Relaxed crystal structures

RbScSiO4 (I-4), relaxed in r2SCAN:
{"group": "I-4", "cell": {"a": 5.692, "c": 8.079}, "sites": [["Si", "2a", 0, 0, 0], ["Sc", "2c", 0, 0.5, 0.25], ["Rb", "2b", 0, 0, 0.5], ["O", "8g", 0.07, 0.224, 0.1157]]}

La2ScAlO6 (I4/m), relaxed in r2SCAN:
{"group": "I4/m", "cell": {"a": 5.522, "c": 7.88}, "sites": [["Al", "2a", 0, 0, 0], ["Sc", "2b", 0, 0, 0.5], ["La", "4d", 0, 0.5, 0.25], ["O", "4e", 0, 0, 0.2397], ["O", "8h", 0.2936, 0.1856, 0]]}

SrLaScSiO6 (F-43m), relaxed in r2SCAN:
{"group": "F-43m", "cell": {"a": 7.707}, "sites": [["Si", "4a", 0, 0, 0], ["Sc", "4b", 0.5, 0.5, 0.5], ["La", "4c", 0.25, 0.25, 0.25], ["Sr", "4d", 0.75, 0.75, 0.75], ["O", "24f", 0.2327, 0, 0]]}

LaYScAlO6 (P42/n), relaxed in r2SCAN:
{"group": "P4_2/n", "origin": 2, "cell": {"a": 7.768, "c": 7.746}, "sites": [["La", "4e", 0.75, 0.25, 0.2273], ["Y", "2a", 0.25, 0.25, 0.25], ["Y", "2b", 0.25, 0.25, 0.75], ["Sc", "4c", 0, 0, 0], ["Al", "4d", 0, 0, 0.5], ["O", "8g", 0.9566, 0.5417, 0.2391], ["O", "8g", 0.7604, 0.954, 0.5477], ["O", "8g", 0.7392, 0.0481, 0.9659]]}

LaYScAlO6 (P42), relaxed in r2SCAN:
{"group": "P4_2", "cell": {"a": 7.747, "c": 7.815}, "sites": [["La", "2a", 0, 0, 0.229], ["La", "2b", 0.5, 0.5, 0.7736], ["Y", "2c", 0, 0.5, 0.7586], ["Y", "2c", 0, 0.5, 0.3165], ["Sc", "4d", 0.2437, 0.7423, 0.0066], ["Al", "4d", 0.2542, 0.7528, 0.5052], ["O", "4d", 0.2033, 0.2949, 0.242], ["O", "4d", 0.2942, 0.2031, 0.7626], ["O", "4d", 0.0095, 0.7024, 0.5521], ["O", "4d", 0.488, 0.7842, 0.442], ["O", "4d", 0.9878, 0.7973, 0.9628], ["O", "4d", 0.5097, 0.7084, 0.0326]]}

Y2ScAlO6 (P42), relaxed in r2SCAN:
{"group": "P4_2", "cell": {"a": 7.669, "c": 7.66}, "sites": [["Y", "2a", 0, 0, 0.224], ["Y", "2b", 0.5, 0.5, 0.7878], ["Y", "2c", 0, 0.5, 0.7596], ["Y", "2c", 0, 0.5, 0.3166], ["Sc", "4d", 0.2439, 0.7429, 0.0076], ["Al", "4d", 0.2537, 0.753, 0.5061], ["O", "4d", 0.1992, 0.2953, 0.2422], ["O", "4d", 0.2951, 0.2013, 0.7644], ["O", "4d", 0.0097, 0.7029, 0.5577], ["O", "4d", 0.4881, 0.7809, 0.4369], ["O", "4d", 0.9882, 0.8108, 0.9613], ["O", "4d", 0.5097, 0.6948, 0.0373]]}

LaYScAlO6 (P21), relaxed in r2SCAN:
{"group": "P2_1", "cell": {"a": 5.419, "b": 5.555, "c": 7.769, "beta": 90.3}, "sites": [["La", "2a", 0.7396, 0.04, -0.0001], ["Y", "2a", 0.7621, 0.9453, 0.4995], ["Al", "2a", 0.2542, 0.0019, 0.7415], ["Sc", "2a", 0.7485, 0.5003, 0.7431], ["O", "2a", 0.8234, 0.4868, 0.0124], ["O", "2a", 0.6454, 0.5396, 0.4906], ["O", "2a", 0.4432, 0.2896, 0.7878], ["O", "2a", 0.0564, 0.719, 0.6912], ["O", "2a", 0.4636, 0.3084, 0.2146], ["O", "2a", 0.0311, 0.6983, 0.3071]]}

LaYScAlO6 (Pc), relaxed in r2SCAN:
{"group": "Pn", "cell": {"a": 5.432, "b": 5.561, "c": 7.744, "beta": 90.32}, "sites": [["La", "2a", 0.991, 0.7834, 0.25], ["Y", "2a", 0.015, 0.6931, 0.7493], ["Al", "2a", 0.4982, 0.7518, -0.0011], ["Sc", "2a", -0.0011, 0.2448, 0.0008], ["O", "2a", 0.1047, 0.229, 0.2613], ["O", "2a", 0.9224, 0.2827, 0.739], ["O", "2a", 0.6839, 0.04, 0.0526], ["O", "2a", 0.2904, 0.4766, 0.9533], ["O", "2a", 0.7096, 0.0606, 0.4473], ["O", "2a", 0.2697, 0.4596, 0.543]]}

LaYScAlO6 (P-1), relaxed in r2SCAN:
{"group": "P-1", "cell": {"a": 5.436, "b": 5.552, "c": 7.76, "alpha": 89.75, "beta": 90.38, "gamma": 89.39}, "sites": [["La", "2i", 0.9901, 0.0399, 0.2501], ["Y", "2i", 0.5126, 0.5503, 0.2486], ["Al", "1d", 0.5, 0, 0], ["Al", "1g", 0, 0.5, 0.5], ["Sc", "1c", 0, 0.5, 0], ["Sc", "1f", 0.5, 0, 0.5], ["O", "2i", 0.1026, 0.4888, 0.2609], ["O", "2i", 0.4232, 0.9597, 0.2387], ["O", "2i", 0.6898, 0.2907, 0.0521], ["O", "2i", 0.7994, 0.7765, 0.4548], ["O", "2i", 0.7157, 0.3049, 0.4467], ["O", "2i", 0.7796, 0.801, 0.0406]]}
